Relaxed structures from a DFT study of these cases:
- interstitial C in Ta (Im-3m)
- off-center C on Ta's site in Ta (Im-3m)

They can include metastable forms and reference structures, such as a clean host or a free molecule. Learned potentials proposed many of the starting structures, and made any amorphous part.

A periodic cell (1 C and 216 Ta atoms), relaxed in r2SCAN:
217
Lattice="-9.9163 9.9163 9.9163 9.9163 -9.9163 9.9163 9.9163 9.9163 -9.9163" pbc="T T T"
Ta 8.267 8.267 -8.261
Ta 6.615 6.615 -6.615
Ta 9.918 6.61 -6.604
Ta 13.22 6.61 -6.604
Ta 6.61 9.918 -6.604
Ta 6.61 13.22 -6.604
Ta 9.868 9.868 -6.527
Ta 11.569 8.244 -4.92
Ta 8.251 8.251 -4.937
Ta 8.244 11.569 -4.92
Ta 9.912 3.301 -3.302
Ta 13.226 3.301 -3.302
Ta 6.606 6.606 -3.302
Ta 9.917 6.597 -3.295
Ta 13.221 6.597 -3.295
Ta 3.301 9.912 -3.302
Ta 6.597 9.917 -3.295
Ta 9.904 9.904 -3.271
Ta 3.301 13.226 -3.302
Ta 6.597 13.221 -3.295
Ta 11.569 1.653 -1.653
Ta 4.955 4.955 -1.655
Ta 1.653 11.569 -1.653
Ta 8.249 1.653 -1.646
Ta 14.889 1.653 -1.646
Ta 8.253 4.947 -1.648
Ta 11.569 4.946 -1.648
Ta 1.653 8.249 -1.646
Ta 11.569 8.246 -1.638
Ta 4.947 8.253 -1.648
Ta 8.255 8.255 -1.646
Ta 4.946 11.569 -1.648
Ta 8.246 11.569 -1.638
Ta 1.653 14.889 -1.646
Ta 6.585 0.005 0
Ta 9.914 0.009 0
Ta 13.224 0.009 0
Ta 16.553 0.005 0
Ta 0.08 0.08 0
Ta 3.225 0.08 0
C 1.653 1.653 0
Ta 0.08 3.225 0
Ta 3.225 3.225 0
Ta 6.585 3.301 0
Ta 9.914 3.297 0
Ta 13.224 3.297 0
Ta 0.005 6.585 0
Ta 3.301 6.585 0
Ta 6.6 6.6 0
Ta 9.91 6.595 0
Ta 13.229 6.595 0
Ta 0.009 9.914 0
Ta 3.297 9.914 0
Ta 6.595 9.91 0
Ta 9.91 9.91 0
Ta 0.009 13.224 0
Ta 3.297 13.224 0
Ta 6.595 13.229 0
Ta 0.005 16.553 0
Ta 8.253 -1.642 1.648
Ta 11.569 -1.64 1.648
Ta 14.885 -1.642 1.648
Ta 8.249 1.653 1.646
Ta 14.889 1.653 1.646
Ta 8.253 4.947 1.648
Ta 11.569 4.946 1.648
Ta 1.653 8.249 1.646
Ta 11.569 8.246 1.638
Ta -1.642 8.253 1.648
Ta 4.947 8.253 1.648
Ta 8.255 8.255 1.646
Ta -1.64 11.569 1.648
Ta 4.946 11.569 1.648
Ta 8.246 11.569 1.638
Ta -1.642 14.885 1.648
Ta 1.653 14.889 1.646
Ta 1.653 -1.646 1.683
Ta 4.955 -1.649 1.655
Ta -1.646 1.653 1.683
Ta 4.952 1.653 1.683
Ta 11.569 1.653 1.653
Ta -1.649 4.955 1.655
Ta 1.653 4.952 1.683
Ta 4.955 4.955 1.655
Ta 1.653 11.569 1.653
Ta 1.653 1.653 2.052
Ta 6.606 -3.301 3.302
Ta 9.917 -3.291 3.295
Ta 13.221 -3.291 3.295
Ta 6.612 0.001 3.313
Ta 9.912 0.005 3.302
Ta 13.226 0.005 3.302
Ta 6.612 3.304 3.313
Ta 9.912 3.301 3.302
Ta 13.226 3.301 3.302
Ta -3.301 6.606 3.302
Ta 0.001 6.612 3.313
Ta 3.304 6.612 3.313
Ta 6.606 6.606 3.302
Ta 9.917 6.597 3.295
Ta 13.221 6.597 3.295
Ta -3.291 9.917 3.295
Ta 0.005 9.912 3.302
Ta 3.301 9.912 3.302
Ta 6.597 9.917 3.295
Ta 9.904 9.904 3.271
Ta -3.291 13.221 3.295
Ta 0.005 13.226 3.302
Ta 3.301 13.226 3.302
Ta 6.597 13.221 3.295
Ta 3.354 -0.048 3.39
Ta -0.048 3.354 3.39
Ta 3.354 3.354 3.39
Ta 11.569 8.244 4.92
Ta 8.251 8.251 4.937
Ta 8.244 11.569 4.92
Ta 4.971 -1.665 4.979
Ta 8.267 -1.649 4.958
Ta 11.569 -1.646 4.954
Ta 14.871 -1.649 4.958
Ta 1.653 1.653 5.035
Ta 4.978 1.653 4.997
Ta 8.271 1.653 4.963
Ta 11.569 1.653 4.958
Ta 14.867 1.653 4.963
Ta -1.665 4.971 4.979
Ta 1.653 4.978 4.997
Ta 4.971 4.971 4.979
Ta 8.267 4.955 4.958
Ta 11.569 4.951 4.954
Ta 14.871 4.955 4.958
Ta -1.649 8.267 4.958
Ta 1.653 8.271 4.963
Ta 4.955 8.267 4.958
Ta -1.646 11.569 4.954
Ta 1.653 11.569 4.958
Ta 4.951 11.569 4.954
Ta -1.649 14.871 4.958
Ta 1.653 14.867 4.963
Ta 4.955 14.871 4.958
Ta 9.868 9.868 6.527
Ta 6.615 -3.31 6.615
Ta 9.918 -3.304 6.604
Ta 13.22 -3.304 6.604
Ta 3.318 -0.012 6.645
Ta 6.625 0.001 6.621
Ta 9.921 -0.004 6.615
Ta -0.012 3.318 6.645
Ta 3.318 3.318 6.645
Ta 6.625 3.304 6.621
Ta 9.921 3.31 6.615
Ta -3.31 6.615 6.615
Ta 0.001 6.625 6.621
Ta 3.304 6.625 6.621
Ta 6.615 6.615 6.615
Ta 9.918 6.61 6.604
Ta 13.22 6.61 6.604
Ta -3.304 9.918 6.604
Ta -0.004 9.921 6.615
Ta 3.31 9.921 6.615
Ta 6.61 9.918 6.604
Ta -3.304 13.22 6.604
Ta 6.61 13.22 6.604
Ta 11.569 -4.965 8.233
Ta -4.965 11.569 8.233
Ta 4.968 -4.969 8.268
Ta 8.267 -4.962 8.261
Ta 4.966 -1.661 8.27
Ta 8.275 -1.663 8.268
Ta 1.653 1.653 8.272
Ta 4.976 1.653 8.278
Ta 8.276 1.653 8.269
Ta -4.969 4.968 8.268
Ta -1.661 4.966 8.27
Ta 1.653 4.976 8.278
Ta 4.966 4.966 8.27
Ta 8.275 4.968 8.268
Ta -4.962 8.267 8.261
Ta -1.663 8.275 8.268
Ta 1.653 8.276 8.269
Ta 4.968 8.275 8.268
Ta 8.267 8.267 8.261
Ta 6.637 -6.616 9.916
Ta 6.621 -3.316 9.916
Ta 3.311 -0.006 9.916
Ta 6.627 -0.007 9.916
Ta -0.006 3.311 9.916
Ta 3.311 3.311 9.916
Ta 6.627 3.312 9.916
Ta -6.616 6.637 9.916
Ta -3.316 6.621 9.916
Ta -0.007 6.627 9.916
Ta 3.312 6.627 9.916
Ta 6.621 6.621 9.916
Ta 4.968 -4.969 11.564
Ta 4.966 -1.661 11.563
Ta 1.653 1.653 11.56
Ta 4.976 1.653 11.555
Ta -4.969 4.968 11.564
Ta -1.661 4.966 11.563
Ta 1.653 4.976 11.555
Ta 4.966 4.966 11.563
Ta 3.318 -0.012 13.187
Ta -0.012 3.318 13.187
Ta 3.318 3.318 13.187
Ta 1.653 1.653 14.798
Ta 4.978 1.653 14.836
Ta 1.653 4.978 14.836
Ta 4.971 -1.665 14.854
Ta -1.665 4.971 14.854
Ta 4.971 4.971 14.854
Ta 3.354 -0.048 16.443
Ta -0.048 3.354 16.443
Ta 3.354 3.354 16.443
Ta 1.653 1.653 17.781
Ta 1.653 -1.646 18.15
Ta -1.646 1.653 18.15

A periodic cell (1 C and 215 Ta atoms), relaxed in r2SCAN:
216
Lattice="-9.9163 9.9163 9.9163 9.9163 -9.9163 9.9163 9.9163 9.9163 -9.9163" pbc="T T T"
Ta 6.641 9.897 -6.641
Ta 6.617 13.203 -6.617
Ta 9.916 9.904 -6.54
Ta 8.257 8.248 -4.966
Ta 11.576 8.248 -4.966
Ta 4.968 8.262 -4.968
Ta 4.973 11.559 -4.973
Ta 8.259 11.569 -4.97
Ta 4.958 14.87 -4.958
Ta 9.916 3.305 -3.303
Ta 3.315 6.614 -3.315
Ta 6.616 6.609 -3.308
Ta 9.916 6.611 -3.309
Ta 13.217 6.609 -3.308
Ta 3.311 9.919 -3.311
Ta 6.621 9.914 -3.314
Ta 3.309 13.22 -3.309
Ta 6.615 13.215 -3.315
Ta 3.291 16.529 -3.291
Ta 8.27 1.653 -1.651
Ta 11.563 1.653 -1.651
Ta 1.696 5.005 -1.696
Ta 4.958 4.952 -1.652
Ta 8.26 4.954 -1.654
Ta 11.573 4.954 -1.654
Ta 14.875 4.952 -1.652
Ta 1.662 8.284 -1.662
Ta 4.967 8.264 -1.656
Ta 8.266 8.263 -1.65
Ta 11.567 8.263 -1.65
Ta 1.657 11.562 -1.657
Ta 4.966 11.571 -1.659
Ta 1.663 14.863 -1.663
Ta 4.954 14.874 -1.651
Ta 1.598 18.195 -1.598
Ta 1.514 1.579 -1.514
Ta 6.605 0.001 0
Ta 9.916 -0.001 0
Ta 13.228 0.001 0
C 0 1.487 0
Ta 3.29 3.307 0
Ta 6.602 3.298 0
Ta 9.916 3.31 0
Ta 13.23 3.298 0
Ta 0 3.667 0
Ta 0 6.646 0
Ta 3.321 6.629 0
Ta 6.614 6.611 0
Ta 9.916 6.606 0
Ta 13.218 6.611 0
Ta 0 9.919 0
Ta 3.32 9.922 0
Ta 6.611 9.917 0
Ta 0 13.205 0
Ta 3.308 13.216 0
Ta 0 16.434 0
Ta 3.286 16.536 0
Ta -1.514 1.579 1.514
Ta 1.514 1.579 1.514
Ta -1.598 18.195 1.598
Ta 1.598 18.195 1.598
Ta 4.947 1.652 1.658
Ta 8.27 1.653 1.651
Ta 11.563 1.653 1.651
Ta 14.886 1.652 1.658
Ta -1.696 5.005 1.696
Ta 1.696 5.005 1.696
Ta 4.958 4.952 1.652
Ta 8.26 4.954 1.654
Ta 11.573 4.954 1.654
Ta 14.875 4.952 1.652
Ta -1.662 8.284 1.662
Ta 1.662 8.284 1.662
Ta 4.967 8.264 1.656
Ta 8.266 8.263 1.65
Ta 11.567 8.263 1.65
Ta -1.657 11.562 1.657
Ta 1.657 11.562 1.657
Ta 4.966 11.571 1.659
Ta -1.663 14.863 1.663
Ta 1.663 14.863 1.663
Ta 4.954 14.874 1.651
Ta 3.276 -0.019 3.276
Ta 6.602 -0.002 3.295
Ta 9.916 0.001 3.305
Ta 13.231 -0.002 3.295
Ta 0 3.307 3.29
Ta 3.3 3.286 3.3
Ta 6.602 3.299 3.301
Ta 9.916 3.305 3.303
Ta 13.231 3.299 3.301
Ta -3.315 6.614 3.315
Ta 0 6.629 3.321
Ta 3.315 6.614 3.315
Ta 6.616 6.609 3.308
Ta 9.916 6.611 3.309
Ta 13.217 6.609 3.308
Ta -3.311 9.919 3.311
Ta 0 9.922 3.32
Ta 3.311 9.919 3.311
Ta 6.621 9.914 3.314
Ta -3.309 13.22 3.309
Ta 0 13.216 3.308
Ta 3.309 13.22 3.309
Ta 6.615 13.215 3.315
Ta -3.291 16.529 3.291
Ta 0 16.536 3.286
Ta 3.291 16.529 3.291
Ta 4.949 -1.654 4.949
Ta 8.26 -1.652 4.949
Ta 11.572 -1.652 4.949
Ta 4.944 1.642 4.944
Ta 1.658 1.652 4.947
Ta 8.257 1.654 4.951
Ta 11.576 1.654 4.951
Ta -1.652 4.952 4.958
Ta 1.652 4.952 4.958
Ta 4.959 4.954 4.959
Ta 8.266 4.958 4.962
Ta 11.567 4.958 4.962
Ta 8.257 8.248 4.966
Ta 11.576 8.248 4.966
Ta -4.968 8.262 4.968
Ta -1.656 8.264 4.967
Ta 1.656 8.264 4.967
Ta 4.968 8.262 4.968
Ta -4.973 11.559 4.973
Ta -1.659 11.571 4.966
Ta 1.659 11.571 4.966
Ta 4.973 11.559 4.973
Ta 8.259 11.569 4.97
Ta -4.958 14.87 4.958
Ta -1.651 14.874 4.954
Ta 1.651 14.874 4.954
Ta 4.958 14.87 4.958
Ta 9.916 9.904 6.54
Ta 9.916 -6.61 6.626
Ta 6.601 -3.302 6.601
Ta 9.916 -3.287 6.595
Ta 0 0.001 6.605
Ta 3.295 -0.002 6.602
Ta 6.605 0.002 6.605
Ta 9.916 0.005 6.596
Ta 0 3.298 6.602
Ta 3.301 3.299 6.602
Ta 6.608 3.303 6.608
Ta 9.916 3.3 6.609
Ta -3.308 6.609 6.616
Ta 0 6.611 6.614
Ta 3.308 6.609 6.616
Ta 6.626 6.612 6.626
Ta 9.916 6.619 6.63
Ta -6.641 9.897 6.641
Ta -3.314 9.914 6.621
Ta 0 9.917 6.611
Ta 3.314 9.914 6.621
Ta 6.641 9.897 6.641
Ta -6.617 13.203 6.617
Ta -3.315 13.215 6.615
Ta 3.315 13.215 6.615
Ta 6.617 13.203 6.617
Ta 8.22 -4.912 8.22
Ta 4.949 -1.652 8.26
Ta 8.254 -1.632 8.254
Ta 8.259 1.646 8.259
Ta -1.651 1.653 8.27
Ta 1.651 1.653 8.27
Ta 4.951 1.654 8.257
Ta 8.254 4.947 8.254
Ta -1.654 4.954 8.26
Ta 1.654 4.954 8.26
Ta 4.962 4.958 8.266
Ta -4.966 8.248 8.257
Ta 4.966 8.248 8.257
Ta -1.65 8.263 8.266
Ta 1.65 8.263 8.266
Ta 8.318 8.279 8.318
Ta -4.97 11.569 8.259
Ta 4.97 11.569 8.259
Ta 8.402 -8.338 8.402
Ta 6.626 -6.61 9.916
Ta 6.595 -3.287 9.916
Ta 0 -0.001 9.916
Ta 3.305 0.001 9.916
Ta 6.596 0.005 9.916
Ta -3.303 3.305 9.916
Ta 0 3.31 9.916
Ta 3.303 3.305 9.916
Ta 6.609 3.3 9.916
Ta -3.309 6.611 9.916
Ta 0 6.606 9.916
Ta 3.309 6.611 9.916
Ta 6.63 6.619 9.916
Ta -6.54 9.904 9.916
Ta 6.54 9.904 9.916
Ta 4.949 -1.652 11.572
Ta -1.651 1.653 11.563
Ta 1.651 1.653 11.563
Ta 4.951 1.654 11.576
Ta -1.654 4.954 11.573
Ta 1.654 4.954 11.573
Ta 4.962 4.958 11.567
Ta -4.966 8.248 11.576
Ta 4.966 8.248 11.576
Ta -1.65 8.263 11.567
Ta 1.65 8.263 11.567
Ta 0 0.001 13.228
Ta 3.295 -0.002 13.231
Ta 0 3.298 13.23
Ta 3.301 3.299 13.231
Ta -3.308 6.609 13.217
Ta 0 6.611 13.218
Ta 3.308 6.609 13.217
Ta 1.658 1.652 14.886
Ta -1.652 4.952 14.875
Ta 1.652 4.952 14.875
